Relaxed crystal structures

La6As2Te3Se (C2/m), relaxed in r2SCAN+rVV10:
{"group": "C2/m", "cell": {"a": 19.546, "b": 4.417, "c": 8.999, "beta": 104.73}, "sites": [["La", "4i", 0.1625, 0, 0.6008], ["La", "4i", 0.1732, 0, 0.068], ["La", "4i", 0.4929, 0, 0.262], ["As", "4i", 0.3336, 0, 0.1673], ["Te", "2a", 0, 0, 0], ["Te", "4i", 0.3342, 0, 0.6666], ["Se", "2c", 0, 0, 0.5]]}

LaAsTe (P4/nmm), relaxed in r2SCAN+rVV10:
{"group": "P4/nmm", "origin": 2, "cell": {"a": 4.244, "c": 9.403}, "sites": [["La", "2c", 0.25, 0.25, 0.2572], ["As", "2a", 0.75, 0.25, 0], ["Te", "2c", 0.25, 0.25, 0.6255]]}

La4Se (P4/nmm), relaxed in r2SCAN+rVV10:
{"group": "P4/nmm", "origin": 2, "cell": {"a": 4.14, "c": 21.128}, "sites": [["La", "2c", 0.25, 0.25, 0.0581], ["La", "2c", 0.25, 0.25, 0.8279], ["La", "2c", 0.25, 0.25, 0.2886], ["La", "2c", 0.25, 0.25, 0.5835], ["Se", "2c", 0.25, 0.25, 0.4372]]}

La11Se (P4/nmm), relaxed in r2SCAN+rVV10:
{"group": "P4/nmm", "origin": 2, "cell": {"a": 3.986, "c": 56.986}, "sites": [["La", "2c", 0.25, 0.25, 0.0216], ["La", "2c", 0.25, 0.25, 0.9351], ["La", "2c", 0.25, 0.25, 0.1086], ["La", "2c", 0.25, 0.25, 0.8471], ["La", "2c", 0.25, 0.25, 0.1973], ["La", "2c", 0.25, 0.25, 0.7581], ["La", "2c", 0.25, 0.25, 0.2865], ["La", "2c", 0.25, 0.25, 0.669], ["La", "2c", 0.25, 0.25, 0.3751], ["La", "2c", 0.25, 0.25, 0.5802], ["La", "2c", 0.25, 0.25, 0.4665], ["Se", "2c", 0.25, 0.25, 0.5223]]}

La21As16Te8 (P-3m1), relaxed in r2SCAN+rVV10:
{"group": "P-3m1", "cell": {"a": 8.831, "c": 21.758}, "sites": [["La", "1a", 0, 0, 0], ["Te", "6i", 0.8318, 0.1682, 0.0862], ["Te", "2d", "1/3", "2/3", 0.0892], ["La", "6i", 0.1683, 0.8317, 0.1738], ["La", "2d", "2/3", "1/3", 0.1743], ["As", "2c", 0, 0, 0.2577], ["As", "6i", 0.501, 0.499, 0.2569], ["La", "6i", 0.8335, 0.1665, 0.3372], ["La", "2d", "1/3", "2/3", 0.3373], ["As", "6i", 0.1669, 0.8331, 0.419], ["As", "2d", "2/3", "1/3", 0.4193], ["La", "1b", 0, 0, 0.5], ["La", "3f", 0.5, 0, 0.5]]}

La27As22Te7 (C2/m), relaxed in r2SCAN+rVV10:
{"group": "C2/m", "cell": {"a": 74.264, "b": 4.409, "c": 10.781, "beta": 95.52}, "sites": [["La", "2a", 0, 0, 0], ["Te", "2c", 0, 0, 0.5], ["La", "4i", 0.5186, 0, 0.3311], ["As", "4i", 0.517, 0, 0.8438], ["La", "4i", 0.0355, 0, 0.6963], ["As", "4i", 0.0345, 0, 0.1858], ["La", "4i", 0.5518, 0, 0.0319], ["As", "4i", 0.551, 0, 0.5338], ["La", "4i", 0.0686, 0, 0.3794], ["As", "4i", 0.0687, 0, 0.88], ["La", "4i", 0.5857, 0, 0.724], ["As", "4i", 0.5852, 0, 0.2243], ["La", "4i", 0.1026, 0, 0.0697], ["As", "4i", 0.1022, 0, 0.5692], ["La", "4i", 0.6193, 0, 0.4147], ["As", "4i", 0.6193, 0, 0.9151], ["La", "4i", 0.1363, 0, 0.7596], ["As", "4i", 0.1362, 0, 0.2595], ["La", "4i", 0.6534, 0, 0.107], ["As", "4i", 0.6532, 0, 0.6042], ["La", "4i", 0.1699, 0, 0.445], ["As", "4i", 0.1698, 0, 0.9521], ["La", "4i", 0.6866, 0, 0.8038], ["As", "4i", 0.6878, 0, 0.2974], ["La", "4i", 0.2054, 0, 0.1357], ["Te", "4i", 0.2058, 0, 0.6431], ["La", "4i", 0.7232, 0, 0.4752], ["Te", "4i", 0.7223, 0, 0.9784], ["Te", "4i", 0.242, 0, 0.3229]]}

La38As31Te10 (C2/m), relaxed in r2SCAN+rVV10:
{"group": "C2/m", "cell": {"a": 28.876, "b": 4.41, "c": 39.587, "beta": 100.33}, "sites": [["Te", "4i", 0.8174, 0, 0.0097], ["Te", "4i", 0.4538, 0, 0.0377], ["La", "4i", 0.2727, 0, 0.0511], ["Te", "4i", 0.0971, 0, 0.0619], ["La", "4i", 0.9031, 0, 0.0729], ["Te", "4i", 0.7212, 0, 0.0891], ["La", "4i", 0.5442, 0, 0.0937], ["As", "4i", 0.3558, 0, 0.1135], ["La", "4i", 0.1716, 0, 0.1302], ["Te", "4i", 0.9911, 0, 0.137], ["La", "4i", 0.8095, 0, 0.1522], ["As", "4i", 0.6235, 0, 0.1638], ["La", "4i", 0.4381, 0, 0.177], ["As", "4i", 0.2593, 0, 0.1877], ["La", "4i", 0.0775, 0, 0.2017], ["As", "4i", 0.8925, 0, 0.2119], ["La", "4i", 0.7101, 0, 0.2245], ["As", "4i", 0.5256, 0, 0.2349], ["La", "4i", 0.343, 0, 0.2491], ["As", "4i", 0.1609, 0, 0.2602], ["La", "4i", 0.9778, 0, 0.2727], ["As", "4i", 0.7943, 0, 0.2839], ["La", "4i", 0.6116, 0, 0.2966], ["As", "4i", 0.4283, 0, 0.3077], ["La", "4i", 0.2455, 0, 0.3207], ["As", "4i", 0.0623, 0, 0.3318], ["La", "4i", 0.8795, 0, 0.3446], ["As", "4i", 0.6961, 0, 0.3559], ["La", "4i", 0.5134, 0, 0.3684], ["As", "4i", 0.3303, 0, 0.38], ["La", "4i", 0.1473, 0, 0.3924], ["As", "4i", 0.9642, 0, 0.4039], ["La", "4i", 0.7812, 0, 0.4163], ["As", "4i", 0.5981, 0, 0.4279], ["La", "4i", 0.4152, 0, 0.4402], ["As", "4i", 0.2321, 0, 0.452], ["La", "4i", 0.0491, 0, 0.4641], ["As", "4i", 0.8661, 0, 0.476], ["La", "4i", 0.683, 0, 0.488], ["As", "2d", 0, 0.5, 0.5]]}

La27As22Te7 (C2/m), no spin, relaxed in r2SCAN+rVV10:
{"group": "C2/m", "cell": {"a": 74.284, "b": 4.399, "c": 10.826, "beta": 95}, "sites": [["La", "2a", 0, 0, 0], ["Te", "2c", 0, 0, 0.5], ["La", "4i", 0.5186, 0, 0.3298], ["As", "4i", 0.517, 0, 0.8427], ["La", "4i", 0.0355, 0, 0.6939], ["As", "4i", 0.0345, 0, 0.1832], ["La", "4i", 0.5517, 0, 0.0286], ["As", "4i", 0.551, 0, 0.5304], ["La", "4i", 0.0684, 0, 0.374], ["As", "4i", 0.0686, 0, 0.8753], ["La", "4i", 0.5855, 0, 0.7187], ["As", "4i", 0.5851, 0, 0.2183], ["La", "4i", 0.1024, 0, 0.0622], ["As", "4i", 0.1018, 0, 0.5615], ["La", "4i", 0.6191, 0, 0.4082], ["As", "4i", 0.6195, 0, 0.907], ["La", "4i", 0.1357, 0, 0.7434], ["As", "4i", 0.1358, 0, 0.2513], ["La", "4i", 0.6529, 0, 0.1081], ["As", "4i", 0.6528, 0, 0.5939], ["La", "4i", 0.1707, 0, 0.4361], ["Te", "4i", 0.171, 0, 0.9383], ["La", "4i", 0.6903, 0, 0.7665], ["As", "4i", 0.6876, 0, 0.2811], ["La", "4i", 0.2078, 0, 0.1349], ["As", "4i", 0.2034, 0, 0.6132], ["La", "4i", 0.7226, 0, 0.4815], ["Te", "4i", 0.7228, 0, 0.967], ["Te", "4i", 0.2421, 0, 0.3255]]}

La29As24Te4Se3 (C2/m), relaxed in r2SCAN+rVV10:
{"group": "C2/m", "cell": {"a": 79.166, "b": 4.394, "c": 10.737, "beta": 95.22}, "sites": [["La", "2a", 0, 0, 0], ["Se", "2c", 0, 0, 0.5], ["La", "4i", 0.5164, 0, 0.6828], ["As", "4i", 0.5157, 0, 0.1788], ["La", "4i", 0.0323, 0, 0.3517], ["As", "4i", 0.0316, 0, 0.8528], ["La", "4i", 0.5479, 0, 0.0316], ["As", "4i", 0.5473, 0, 0.5306], ["La", "4i", 0.0638, 0, 0.7078], ["As", "4i", 0.0635, 0, 0.2072], ["La", "4i", 0.5797, 0, 0.3849], ["As", "4i", 0.5794, 0, 0.8845], ["La", "4i", 0.0956, 0, 0.0611], ["As", "4i", 0.0953, 0, 0.5612], ["La", "4i", 0.6114, 0, 0.7391], ["As", "4i", 0.6112, 0, 0.2385], ["La", "4i", 0.1272, 0, 0.4149], ["As", "4i", 0.1273, 0, 0.9148], ["La", "4i", 0.6432, 0, 0.0931], ["As", "4i", 0.6431, 0, 0.5926], ["La", "4i", 0.1593, 0, 0.7674], ["As", "4i", 0.1592, 0, 0.2703], ["La", "4i", 0.675, 0, 0.4518], ["As", "4i", 0.6746, 0, 0.9441], ["La", "4i", 0.1905, 0, 0.1126], ["As", "4i", 0.1917, 0, 0.622], ["La", "4i", 0.7084, 0, 0.8116], ["Te", "4i", 0.7088, 0, 0.2988], ["La", "4i", 0.2249, 0, 0.4917], ["Se", "4i", 0.2198, 0, 0.9732], ["Te", "4i", 0.7427, 0, 0.6695]]}

La29As24Te4Se3 (I4/mmm), relaxed in r2SCAN+rVV10:
{"group": "I4/mmm", "cell": {"a": 4.376, "c": 186.057}, "sites": [["La", "2a", 0, 0, 0], ["Se", "2b", 0, 0, 0.5], ["As", "4e", 0, 0, 0.0162], ["La", "4e", 0, 0, 0.4831], ["La", "4e", 0, 0, 0.0332], ["As", "4e", 0, 0, 0.467], ["As", "4e", 0, 0, 0.0496], ["La", "4e", 0, 0, 0.4504], ["La", "4e", 0, 0, 0.066], ["As", "4e", 0, 0, 0.4339], ["As", "4e", 0, 0, 0.0831], ["La", "4e", 0, 0, 0.4178], ["La", "4e", 0, 0, 0.0998], ["Te", "4e", 0, 0, 0.4002], ["As", "4e", 0, 0, 0.1164], ["La", "4e", 0, 0, 0.3826], ["La", "4e", 0, 0, 0.1336], ["As", "4e", 0, 0, 0.3666], ["As", "4e", 0, 0, 0.15], ["La", "4e", 0, 0, 0.35], ["La", "4e", 0, 0, 0.1664], ["As", "4e", 0, 0, 0.3335], ["As", "4e", 0, 0, 0.1836], ["La", "4e", 0, 0, 0.3174], ["La", "4e", 0, 0, 0.2003], ["Te", "4e", 0, 0, 0.2998], ["As", "4e", 0, 0, 0.2168], ["La", "4e", 0, 0, 0.282], ["La", "4e", 0, 0, 0.2374], ["Se", "4e", 0, 0, 0.2666], ["As", "4d", 0, 0.5, 0.25]]}
